Relaxed structures: In0.25Ga0.75As0.6875Sb0.3125/In0.125Al0.625Ga0.25As0.3125Sb0.6875 on InP(001)

Each layer is strained to the substrate's lattice, and an alloy is one quasirandom cell.

Bulk In0.125Al0.625Ga0.25As0.3125Sb0.6875, strained in its (001) plane (10 Al, 5 As, 4 Ga, 2 In and 11 Sb atoms), relaxed in r2SCAN+rVV10:
32
Lattice="8.3226 0 0 0 8.3226 0 0 0 12.3953" pbc="T T T"
Al 0.002 0.098 0.699
Ga 0.013 4.052 0.693
In 4.147 4.198 0.744
Al 4.172 8.303 0.779
Sb 2.076 0.03 2.347
Sb 6.259 0.038 2.337
Sb 1.991 4.12 2.418
Sb 6.327 4.113 2.4
Al 2.052 6.252 3.914
Al 6.274 6.263 3.902
Ga 6.169 2.048 4.015
Al 2.192 2.061 4.046
As 4.192 2.055 5.523
Sb 8.314 2.054 5.518
Sb 4.164 6.252 5.483
Sb 8.321 6.283 5.517
Ga 4.227 4.072 6.968
Ga 8.244 4.171 7.02
Al 0.001 0.004 7.14
Al 4.153 0.088 7.057
As 6.235 4.211 8.421
As 6.238 8.268 8.427
As 2.068 0.05 8.5
Sb 2.074 4.133 8.515
Al 6.257 6.243 9.832
Al 2.068 6.365 9.935
Al 1.959 1.979 10.047
In 6.334 2.08 9.972
Sb 4.194 6.348 11.443
Sb 4.084 1.99 11.544
As 0.067 2.061 11.618
Sb 8.297 6.236 11.55

A superlattice of the two layers (15 Al, 24 As, 25 Ga, 8 In and 24 Sb atoms), relaxed in r2SCAN:
96
Lattice="8.3226 0 0 0 8.3226 0 0 0 36.346" pbc="T T T"
Ga 4.262 4.071 0.723
Ga 4.191 0.068 0.8
Ga 8.201 4.139 0.877
In 8.301 0.018 0.999
Sb 2.12 4.134 2.246
As 2.234 0.024 2.312
As 6.182 4.134 2.299
As 6.09 0.013 2.387
Ga 6.174 2.084 3.747
Ga 6.161 6.226 3.714
Ga 2.153 6.328 3.697
Ga 2.147 1.992 3.759
As 0.009 2.037 5.002
As 0.023 6.273 4.968
As 4.146 2.059 5.219
As 4.124 6.253 5.179
In 0.131 4.156 6.522
Ga 4.069 4.17 6.525
In 0.025 8.313 6.628
Ga 4.147 8.301 6.621
Sb 6.15 4.227 8.047
As 6.137 8.258 8.047
As 2.221 4.137 8.128
As 2.2 0.011 8.158
Ga 2.156 6.221 9.494
Ga 6.179 6.348 9.536
In 6.104 1.982 9.648
Ga 2.242 2.089 9.591
Sb 0.002 6.198 10.993
Sb 0.104 2.14 11.097
Sb 4.163 6.274 11.181
As 4.073 2.041 11.284
Ga 4.228 4.092 12.655
Ga 8.227 4.193 12.668
Ga 4.114 0.058 12.779
In 0.038 8.3 12.767
As 6.23 4.153 14.13
As 6.165 0.013 14.187
Sb 2.069 4.183 14.16
As 2.151 8.321 14.284
Ga 6.242 2.081 15.553
Ga 6.235 6.248 15.552
Ga 2.071 2.025 15.651
Ga 2.081 6.315 15.689
As 4.183 2.014 16.937
As 8.294 2.07 17.003
As 8.287 6.246 17.039
As 4.194 6.329 16.962
Al 4.184 0.018 18.367
Al 8.294 0.022 18.413
Ga 8.299 4.124 18.424
In 4.172 4.166 18.42
Sb 2.102 0.039 19.986
Sb 6.214 0.028 20.022
Sb 2.001 4.124 20.09
Sb 6.308 4.134 20.133
Al 2.071 6.268 21.575
Al 6.242 6.282 21.619
Ga 6.163 2.039 21.701
Al 2.185 2.056 21.712
Sb 8.313 2.05 23.197
As 4.18 2.054 23.206
Sb 0.008 6.292 23.183
Sb 4.144 6.257 23.196
Ga 4.22 4.068 24.665
Ga 8.247 4.175 24.695
Al 0.003 0.004 24.823
Al 4.145 0.095 24.754
As 6.238 4.211 26.11
As 6.239 8.271 26.114
As 2.061 0.053 26.193
Sb 2.068 4.131 26.211
Al 6.259 6.248 27.522
Al 2.062 6.368 27.625
Al 1.954 1.976 27.743
In 6.33 2.078 27.672
Sb 4.191 6.367 29.129
Sb 4.075 1.982 29.248
Sb 8.298 6.239 29.246
As 0.069 2.059 29.32
Al 0.009 0.096 30.798
Ga 0.02 4.054 30.79
In 4.136 4.212 30.814
Al 4.162 8.3 30.892
Sb 6.266 0.04 32.434
Sb 2.066 0.017 32.477
Sb 2.002 4.13 32.518
Sb 6.314 4.115 32.466
Al 6.282 6.253 33.98
Ga 6.157 2.063 34.097
Al 2.045 6.238 34.059
Al 2.201 2.072 34.151
As 4.204 2.056 35.623
Sb 8.302 2.125 35.59
Sb 4.197 6.249 35.582
Sb 8.289 6.192 35.639
